Relaxed structures: Fm-3m Rb2PtCl6(100) on P2/c ScNbO4(010)

1 cell of Rb2PtCl6(100) on 2 of ScNbO4(010), with [01-1] along [101]; the film is strained by +3.6% and −2.2% in the plane and −0.3% along its normal. The learned potential PET-MAD placed the film on the substrate, for up to three pairs of terminations. DFT then relaxed up to 6 Å on each side of the interface, with the rest of the substrate held and the rest of the film rigid, and the same atoms of each slab alone.

The interface (24 Cl, 16 Nb, 64 O, 4 Pt, 8 Rb and 16 Sc atoms), relaxed in r2SCAN+rVV10:
132
Lattice="-4.716 5.0879 0 -4.9193 -5.0879 0 0 0 56" pbc="T T F"
O -6.123 -2.276 6.519
O -8.393 -0.251 6.518
O -3.575 -0.251 6.518
O -6.021 2.811 6.519
Sc -4.9 -3.807 7.172
Sc -4.798 1.281 7.172
Nb -7.26 -1.265 7.58
Nb -2.442 -1.265 7.58
O -3.557 -2.783 8.159
O -6.14 0.254 8.155
O -1.322 0.254 8.155
O -3.456 2.305 8.159
O -6.195 -2.28 9.292
O -8.314 -0.255 9.292
O -3.497 -0.255 9.292
O -6.093 2.808 9.292
Nb -7.199 1.275 9.799
Nb -2.382 1.275 9.799
Sc -4.841 -1.272 10.487
Sc -4.74 3.816 10.487
O -3.737 -3 10.928
O -5.952 0.456 10.927
O -1.135 0.456 10.927
O -3.635 2.088 10.928
O -5.998 -2.071 12.18
O -8.506 -0.473 12.18
O -3.688 -0.473 12.18
O -5.896 3.017 12.18
Sc -4.894 -3.816 12.575
Sc -4.792 1.272 12.575
Nb -7.252 -1.272 13.331
Nb -2.434 -1.272 13.331
O -3.521 -2.857 13.778
O -6.166 0.313 13.778
O -1.348 0.313 13.778
O -3.419 2.231 13.778
O -6.216 -2.231 14.97
O -8.287 -0.313 14.97
O -3.47 -0.313 14.97
O -6.115 2.857 14.97
Nb -7.201 1.272 15.417
Nb -2.383 1.272 15.417
Sc -4.843 -1.272 16.173
Sc -4.741 3.816 16.173
O -3.739 -3.017 16.567
O -5.947 0.473 16.567
O -1.13 0.473 16.567
O -3.637 2.071 16.567
O -5.998 -2.071 17.853
O -8.506 -0.473 17.853
O -3.688 -0.473 17.853
O -5.896 3.017 17.853
Sc -4.894 -3.816 18.248
Sc -4.792 1.272 18.248
Nb -7.252 -1.272 19.004
Nb -2.434 -1.272 19.004
O -3.521 -2.857 19.451
O -6.166 0.313 19.451
O -1.348 0.313 19.451
O -3.419 2.231 19.451
O -6.216 -2.231 20.642
O -8.287 -0.313 20.642
O -3.47 -0.313 20.642
O -6.115 2.857 20.642
Nb -7.201 1.272 21.089
Nb -2.383 1.272 21.089
Sc -4.843 -1.272 21.845
Sc -4.741 3.816 21.845
O -3.739 -3.017 22.24
O -5.947 0.473 22.24
O -1.13 0.473 22.24
O -3.637 2.071 22.24
O -5.978 -2.104 23.515
O -8.49 -0.484 23.492
O -3.693 -0.436 23.513
O -5.915 3.035 23.514
Sc -4.885 -3.845 23.943
Sc -4.803 1.294 23.916
Nb -7.227 -1.282 24.638
Nb -2.451 -1.241 24.658
O -3.549 -2.803 25.097
O -6.161 0.297 25.075
O -3.415 2.246 25.115
O -1.324 0.272 25.195
O -8.339 -0.244 26.195
O -6.105 2.832 26.27
O -6.221 -2.219 26.361
O -3.547 -0.258 26.355
Nb -7.207 1.269 26.756
Nb -2.494 1.36 26.883
Sc -4.839 3.988 27.209
Sc -4.835 -1.28 27.465
O -3.623 -2.92 27.894
O -6.113 0.3 27.882
O -1.319 0.383 27.942
O -3.661 2.388 27.891
Cl -3.902 -0.597 29.961
Rb -6.377 1.842 30.26
Cl -4.179 -3.086 32.269
Pt -4.089 -0.754 32.322
Cl -6.421 -0.71 32.251
Cl -1.758 -0.809 32.443
Cl -4.01 1.579 32.436
Cl -4.174 -0.827 34.626
Rb -6.544 -3.327 34.738
Rb -6.475 1.756 34.797
Cl -8.896 -0.775 34.891
Cl -4.171 -3.53 37.225
Pt -8.908 -0.78 37.222
Cl -6.576 -0.783 37.222
Cl -1.603 -0.784 37.223
Cl -4.009 1.97 37.221
Cl -8.907 -0.781 39.555
Rb -6.552 -3.325 39.685
Rb -6.45 1.766 39.666
Cl -4.091 -0.778 39.795
Cl -4.11 -3.118 42.125
Cl -6.421 -0.784 42.127
Pt -4.09 -0.78 42.127
Cl -1.759 -0.783 42.126
Cl -4.069 1.558 42.13
Cl -4.09 -0.783 44.462
Rb -6.55 -3.326 44.553
Rb -6.449 1.761 44.643
Cl -8.902 -0.78 44.767
Cl -4.105 -3.536 47.078
Pt -8.904 -0.785 47.095
Cl -6.568 -0.842 47.076
Cl -1.604 -0.735 47.07
Cl -4.066 1.964 47.064
Rb -1.635 1.755 49.14
Cl -3.993 4.294 49.451

The strained slab of Fm-3m Rb2PtCl6(100) alone (24 Cl, 4 Pt and 8 Rb atoms), relaxed in r2SCAN+rVV10:
36
Lattice="-4.716 5.0879 0 -4.9193 -5.0879 0 0 0 33.6" pbc="T T F"
Cl -4.1 -0.797 7.05
Rb -6.459 1.75 7.339
Cl -4.183 -3.124 9.428
Cl -1.761 -0.853 9.42
Pt -4.095 -0.79 9.395
Cl -6.428 -0.729 9.426
Cl -4.008 1.544 9.418
Cl -4.093 -0.785 11.723
Rb -1.638 1.757 11.841
Rb -6.454 1.76 11.921
Cl -3.995 4.302 12.017
Cl -6.582 -0.789 14.348
Cl -1.609 -0.79 14.349
Cl -4.015 1.964 14.347
Pt -3.994 4.302 14.348
Cl -4.177 -3.536 14.351
Cl -3.994 4.301 16.681
Rb -6.455 1.76 16.792
Rb -1.639 1.757 16.811
Cl -4.097 -0.784 16.921
Cl -4.116 -3.124 19.251
Cl -6.426 -0.79 19.253
Pt -4.096 -0.786 19.253
Cl -1.765 -0.789 19.252
Cl -4.075 1.552 19.256
Cl -4.096 -0.789 21.588
Rb -1.636 1.755 21.679
Rb -6.455 1.755 21.769
Cl -3.988 4.301 21.893
Cl -4.111 -3.542 24.204
Cl -6.574 -0.848 24.202
Cl -1.61 -0.742 24.196
Cl -4.071 1.958 24.19
Pt -3.99 4.297 24.221
Rb -1.641 1.749 26.266
Cl -3.998 4.287 26.578
